Relaxed point defects in FeCo5Al4 (R-3m)

Each is one defect in a periodic cell, named by the atoms that it adds and removes. Nearby atoms may have rearranged, and its site needn't be the most stable one. Unless it was free, the lattice is the bulk crystal's, which may come from another functional.

One Fe vacancy (Al32Co40Fe7, net moment 1.5 μB), relaxed in r2SCAN:
79
Lattice="4.0051 -6.937 0 -12.0152 6.937 0 -20.0253 11.5616 -16.4168" pbc="T T T"
Co -20.025 9.267 -15.618
Co -26.048 12.709 -15.618
Co -22.013 12.709 -15.618
Co -28.035 16.186 -15.599
Al -16.02 6.944 -14.769
Al -22.033 10.402 -14.769
Al -18.017 10.402 -14.769
Al -24.03 13.874 -14.799
Co -20.025 11.562 -13.974
Co -18.025 8.092 -13.95
Co -24.03 11.564 -13.95
Co -26.031 15.029 -13.95
Al -14.021 5.779 -13.136
Al -16.02 9.249 -13.128
Al -20.025 9.253 -13.136
Al -22.024 12.716 -13.136
Co -16.02 6.935 -12.315
Co -22.026 10.406 -12.315
Co -18.024 10.406 -12.315
Co -24.03 13.874 -12.325
Al -12.015 4.626 -11.491
Al -18.024 8.093 -11.491
Al -14.017 8.093 -11.491
Al -20.025 11.562 -11.498
Co -14.018 5.781 -10.681
Co -20.025 9.249 -10.681
Co -16.02 9.249 -10.684
Co -22.028 12.718 -10.681
Al -10.012 3.469 -9.84
Al -16.02 6.936 -9.84
Al -12.015 6.937 -9.837
Al -18.024 10.406 -9.84
Co -12.015 4.626 -9.017
Co -18.024 8.092 -9.017
Co -14.016 8.092 -9.017
Co -20.025 11.562 -9.012
Fe -8.01 2.311 -8.203
Fe -14.017 5.781 -8.203
Fe -10.013 5.781 -8.203
Fe -16.02 9.249 -8.213
Co -10.009 3.47 -7.4
Co -16.02 6.933 -7.4
Co -12.015 6.937 -7.387
Co -18.026 10.407 -7.4
Al -12.015 4.627 -6.578
Al -8.01 4.625 -6.564
Al -18.025 8.092 -6.578
Al -14.016 8.092 -6.578
Co -16.02 9.249 -5.767
Co -8.01 2.299 -5.722
Co -14.007 5.787 -5.722
Co -10.024 5.787 -5.722
Al -10.008 3.471 -4.931
Al -16.02 6.931 -4.931
Al -12.015 6.937 -4.859
Al -18.028 10.408 -4.931
Co -5.982 1.171 -4.119
Co -12.015 4.595 -4.119
Co -8.01 4.625 -4.095
Co -14.044 8.108 -4.119
Al -8.01 2.275 -3.271
Al -13.986 5.799 -3.271
Al -10.045 5.799 -3.271
Al -16.02 9.249 -3.287
Co -4.005 -0.002 -2.472
Co -10.011 3.47 -2.472
Co -6.01 3.47 -2.472
Al -6.041 1.137 -1.656
Al -12.015 4.663 -1.656
Al -13.985 8.074 -1.656
Al -8.01 4.625 -1.631
Co -2.004 -1.157 -0.772
Co -8.01 2.314 -0.772
Co -4.005 2.312 -0.822
Co -10.011 5.78 -0.772
Co -12.015 6.937 -0.072
Fe 1.995 -3.473 -0.005
Fe -4.005 0.008 -0.005
Fe -6 3.464 -0.005

One Co vacancy (Al32Co39Fe8), relaxed in r2SCAN:
79
Lattice="4.0051 -6.937 0 -12.0152 6.937 0 -20.0253 11.5616 -16.4168" pbc="T T T"
Co -20.025 9.252 -15.607
Co -26.035 12.716 -15.607
Co -22.025 12.716 -15.607
Co -28.035 16.186 -15.623
Al -22.03 10.404 -14.791
Al -28.035 13.876 -14.791
Al -24.03 13.874 -14.781
Al -30.036 17.341 -14.791
Co -18.022 8.093 -13.945
Co -24.03 11.561 -13.945
Co -20.025 11.562 -13.95
Co -26.033 15.03 -13.945
Al -20.025 9.248 -13.133
Al -26.032 12.718 -13.133
Al -22.029 12.718 -13.133
Al -28.035 16.186 -13.139
Co -16.02 6.937 -12.313
Co -22.028 10.405 -12.313
Co -18.023 10.405 -12.313
Co -24.03 13.874 -12.313
Al -18.024 8.093 -11.492
Al -24.03 11.563 -11.492
Al -20.025 11.562 -11.486
Al -26.032 15.029 -11.492
Co -14.018 5.78 -10.68
Co -20.025 9.25 -10.68
Co -16.02 9.249 -10.676
Co -22.027 12.717 -10.68
Al -10.011 3.47 -9.834
Al -16.02 6.935 -9.834
Al -12.015 6.937 -9.844
Al -18.025 10.407 -9.834
Co -12.015 4.622 -9.019
Co -18.02 8.095 -9.019
Co -14.02 8.095 -9.019
Co -20.025 11.562 -9.003
Fe -14.02 5.78 -8.208
Fe -16.02 9.249 -8.194
Fe -20.025 9.252 -8.208
Fe -22.026 12.717 -8.208
Co -10.004 3.474 -7.385
Co -16.02 6.927 -7.385
Co -12.015 6.937 -7.417
Co -18.031 10.41 -7.385
Al -12.015 4.612 -6.579
Al -18.012 8.099 -6.579
Al -14.029 8.099 -6.579
Al -8.01 4.625 -6.534
Co -8.01 2.269 -5.761
Co -13.98 5.802 -5.761
Co -10.05 5.802 -5.761
Co -16.02 9.249 -5.732
Al -4.005 -0.041 -4.909
Al -9.977 3.489 -4.909
Al -6.043 3.489 -4.909
Al -12.015 6.937 -4.912
Co -6.008 1.156 -4.104
Co -12.015 4.625 -4.104
Co -14.018 8.093 -4.104
Al -2.038 -1.177 -3.3
Al -8.01 2.353 -3.3
Al -9.977 5.76 -3.3
Al -16.02 9.249 -3.297
Co -12.015 6.937 -2.476
Co -4.005 0.044 -2.446
Co -10.051 3.447 -2.446
Co -5.97 3.447 -2.446
Al -8.01 4.625 -1.675
Al 0 -2.299 -1.629
Al -6.019 1.15 -1.629
Al -1.991 1.15 -1.629
Co -2.011 -1.161 -0.824
Co -8.01 2.323 -0.824
Co -4.005 2.312 -0.792
Co -10.004 5.776 -0.824
Fe -4.005 -0.002 -0.001
Fe -10.011 3.47 -0.001
Fe -6.01 3.47 -0.001
Fe -12.015 6.937 -0.015

One Al vacancy (Al31Co40Fe8, net moment 3.4 μB), relaxed in r2SCAN:
79
Lattice="4.0051 -6.937 0 -12.0152 6.937 0 -20.0253 11.5616 -16.4168" pbc="T T T"
Fe -30.026 15.037 -16.413
Co -18.014 5.787 -15.61
Co -24.02 9.255 -15.608
Co -20.016 9.254 -15.61
Co -26.022 12.724 -15.616
Al -20.017 6.942 -14.788
Al -26.024 10.412 -14.786
Al -22.018 10.411 -14.788
Al -28.025 13.879 -14.786
Co -16.012 4.63 -13.946
Co -22.019 8.098 -13.946
Co -18.015 8.098 -13.943
Co -24.022 11.567 -13.946
Al -18.014 5.784 -13.136
Al -24.021 9.255 -13.133
Al -20.018 9.255 -13.136
Al -26.025 12.722 -13.133
Co -14.01 3.473 -12.31
Co -20.018 6.941 -12.315
Co -16.013 6.942 -12.31
Co -22.02 10.41 -12.303
Al -16.011 4.63 -11.485
Al -22.021 8.096 -11.489
Al -18.016 8.097 -11.494
Al -24.024 11.567 -11.489
Co -12.007 2.317 -10.673
Co -18.014 5.784 -10.68
Co -14.012 5.784 -10.67
Co -20.019 9.255 -10.68
Al -20.016 6.942 -9.852
Al -14.011 3.474 -9.846
Al -10.005 3.473 -9.831
Al -16.013 6.94 -9.846
Co -10.011 1.159 -9.003
Co -16.009 4.631 -8.97
Co -12.012 4.625 -9.003
Co -18.006 8.103 -9.027
Fe -12.004 2.319 -8.193
Fe -18.03 5.787 -8.219
Fe -13.996 5.794 -8.171
Fe -20.023 9.24 -8.219
Co -7.98 0.018 -7.429
Co -9.947 3.507 -7.375
Co -16.031 6.892 -7.405
Co -18.067 10.419 -7.405
Al -12.043 4.652 -6.561
Al -18.008 8.102 -6.574
Al -14.008 8.056 -6.561
Co -15.968 4.655 -6.531
Co -5.987 -1.158 -5.752
Co -8.002 2.331 -5.752
Co -12.002 2.32 -5.736
Al -14.009 3.53 -4.95
Al -10.005 3.473 -4.916
Al -15.963 6.914 -4.95
Al -12.042 6.922 -4.947
Co -10.003 1.19 -4.091
Co -5.991 1.166 -4.116
Co -11.981 4.617 -4.091
Co -8.026 4.615 -4.111
Al -6.002 -1.139 -3.28
Al -12.008 2.316 -3.281
Al -7.993 2.309 -3.28
Al -13.998 5.792 -3.335
Co -1.987 -3.45 -2.49
Co -8.008 0.001 -2.488
Co -3.982 0.004 -2.49
Co -9.999 3.476 -2.442
Al -3.993 -2.305 -1.63
Al -9.999 1.161 -1.632
Al -5.996 1.163 -1.646
Al -12.004 4.634 -1.632
Co 0.009 -4.619 -0.814
Co -5.997 -1.144 -0.809
Co -1.992 -1.15 -0.819
Co -7.995 2.316 -0.809
Fe -1.994 -3.461 -0.007
Fe -8 0.006 -0.006
Fe -3.994 0.004 -0.007
